Relaxed surfaces of Mn2BeSi3 (P4mm)

Miller indices refer to the conventional cell with roughly a = 3.0 Å, c = 7.3 Å. A slab's termination, or an adsorbate's site, needn't be the most stable one. Unless it was free, the lattice is the bulk crystal's, which may come from another functional.

A (110) slab (5 Be, 10 Mn and 15 Si atoms), relaxed in r2SCAN:
30
Lattice="4.1386 0 0 0 7.375 0 0 0 22.5573" pbc="T T F"
Si 0 4.801 7.061
Si 2.069 6.201 7.065
Be 2.069 1.176 7.228
Mn 0 7.3 7.154
Si 0 2.303 7.262
Mn 2.069 3.625 7.252
Be 0 1.088 9.232
Si 2.069 2.323 9.245
Mn 0 3.675 9.237
Si 2.069 4.837 9.197
Si 0 6.205 9.18
Mn 2.069 7.271 9.201
Be 2.069 1.118 11.279
Si 0 2.308 11.279
Mn 2.069 3.656 11.279
Si 0 4.836 11.279
Si 2.069 6.224 11.279
Mn 0 7.286 11.279
Be 0 1.088 13.325
Si 2.069 2.323 13.312
Mn 0 3.675 13.321
Si 2.069 4.837 13.36
Si 0 6.205 13.378
Mn 2.069 7.271 13.356
Be 2.069 1.176 15.329
Si 0 2.303 15.295
Mn 2.069 3.625 15.305
Mn 0 7.3 15.403
Si 0 4.801 15.496
Si 2.069 6.201 15.492

A (001) slab (2 Be, 4 Mn and 6 Si atoms), relaxed in r2SCAN with the first 4 atoms held:
12
Lattice="2.9265 0 0 0 2.9265 0 0 0 27.6172" pbc="T T F"
Mn 1.463 1.463 11.933
Si 0 0 13.102
Si 1.463 1.463 14.515
Mn 0 0 15.568
Si 1.463 1.463 7.212
Mn 0 0 8.226
Be 1.463 1.463 9.434
Si 0 0 10.584
Be 1.463 1.463 16.786
Si 0 0 17.959
Mn 1.463 1.463 19.265
Si 0 0 20.449

A (111) slab (6 Be, 12 Mn and 18 Si atoms), relaxed in r2SCAN with the first 14 atoms held:
36
Lattice="4.1386 0 0 2.0693 7.6599 0 0 0 25.869" pbc="T T F"
Si 2.069 0.535 10.76
Mn 4.139 1.837 11.125
Si 2.069 2.963 11.441
Si 4.139 4.323 11.822
Mn 2.069 5.337 12.107
Be 4.139 6.505 12.435
Si 2.069 7.636 12.752
Mn 2.069 1.278 13.117
Si 4.139 2.404 13.433
Si 2.069 3.764 13.815
Mn 4.139 4.778 14.099
Be 2.069 5.946 14.427
Si 4.139 7.077 14.744
Mn 4.139 0.719 15.11
Mn 4.139 3.031 7.258
Si 2.069 4.07 7.447
Si 4.139 5.421 7.793
Mn 2.069 6.444 8.14
Be 4.138 7.608 8.503
Si 4.138 1.123 8.755
Mn 2.069 2.424 9.177
Si 4.139 3.531 9.455
Si 2.069 4.869 9.81
Mn 4.139 5.892 10.117
Be 2.069 7.063 10.412
Si 2.069 1.85 15.438
Si 4.139 3.158 15.818
Mn 2.069 4.189 16.105
Be 4.139 5.346 16.291
Si 2.069 6.557 16.673
Mn 2.069 0.127 17.037
Si 4.138 1.254 17.491
Si 2.069 2.521 17.915
Mn 4.138 3.719 18.039
Be 2.068 4.65 18.389
Si 4.138 5.961 18.402

A (210) slab (16 Be, 32 Mn and 48 Si atoms), relaxed in r2SCAN:
96
Lattice="6.5438 0 0 0 14.7501 0 0 0 24.75" pbc="T T F"
Mn 0.001 0.08 7.209
Si 0.07 2.493 7.168
Si 0.179 12.506 7.477
Si 2.008 1.157 7.743
Si 2.057 8.639 7.739
Mn 1.944 3.721 7.934
Mn 1.974 11.075 7.928
Be 2.069 13.642 7.892
Be 2.127 6.235 8.075
Si 3.908 2.572 8.409
Si 3.972 9.94 8.397
Mn 3.935 0.095 8.462
Si 3.941 5.056 8.511
Mn 3.907 7.469 8.491
Si 3.893 12.413 8.536
Si 5.881 8.528 9.033
Si 5.864 1.17 9.068
Mn 5.87 3.671 9.102
Be 5.844 6.233 9.119
Mn 5.863 11.123 9.141
Be 5.816 13.656 9.166
Si 1.213 5.045 9.741
Mn 1.29 7.49 9.727
Si 1.263 9.909 9.717
Mn 1.311 0.091 9.772
Si 1.317 2.524 9.76
Si 1.326 12.438 9.813
Si 3.278 1.158 10.403
Mn 3.277 3.711 10.442
Be 3.234 6.265 10.383
Si 3.266 8.558 10.396
Mn 3.27 11.087 10.446
Be 3.269 13.641 10.434
Mn 5.232 0.09 11.069
Si 5.237 2.546 11.06
Si 5.211 5.067 11.083
Mn 5.235 7.465 11.054
Si 5.24 9.916 11.053
Si 5.221 12.432 11.09
Si 0.655 1.147 11.731
Mn 0.646 3.719 11.714
Be 0.651 6.252 11.704
Si 0.653 8.527 11.711
Mn 0.649 11.096 11.721
Be 0.652 13.628 11.715
Mn 2.626 0.086 12.39
Si 2.621 2.549 12.375
Si 2.616 5.069 12.356
Mn 2.609 7.461 12.36
Si 2.614 9.924 12.375
Si 2.619 12.444 12.394
Si 4.582 1.152 13.039
Mn 4.586 3.721 13.029
Be 4.583 6.253 13.035
Si 4.58 8.522 13.019
Mn 4.589 11.094 13.036
Be 4.584 13.627 13.046
Mn 0 0.09 13.696
Si 6.539 2.541 13.697
Si 0.014 5.057 13.66
Mn 0.003 7.465 13.681
Si 6.542 9.921 13.69
Si 0.024 12.442 13.667
Mn 1.965 3.712 14.304
Be 1.966 6.266 14.317
Si 1.957 8.533 14.347
Mn 1.958 11.086 14.308
Si 1.969 1.183 14.354
Be 2.001 13.64 14.367
Si 3.909 5.063 14.937
Mn 3.945 0.115 15.023
Si 3.972 2.534 15.033
Mn 3.924 7.467 14.978
Si 3.918 9.899 14.99
Si 4.022 12.42 15.009
Mn 5.916 3.748 15.609
Be 5.963 6.281 15.584
Mn 5.909 11.046 15.648
Be 5.934 13.608 15.631
Si 5.898 1.153 15.717
Si 5.914 8.545 15.682
Si 1.342 5.038 16.214
Si 1.294 12.432 16.239
Mn 1.328 0.094 16.259
Mn 1.3 7.47 16.288
Si 1.327 9.947 16.341
Si 1.263 2.565 16.353
Be 3.108 13.61 16.675
Mn 3.261 3.7 16.822
Mn 3.291 11.096 16.816
Be 3.166 6.267 16.858
Si 3.178 1.264 17.011
Si 3.227 8.532 17.007
Si 5.056 5.131 17.273
Mn 5.234 7.455 17.541
Si 5.165 9.868 17.582
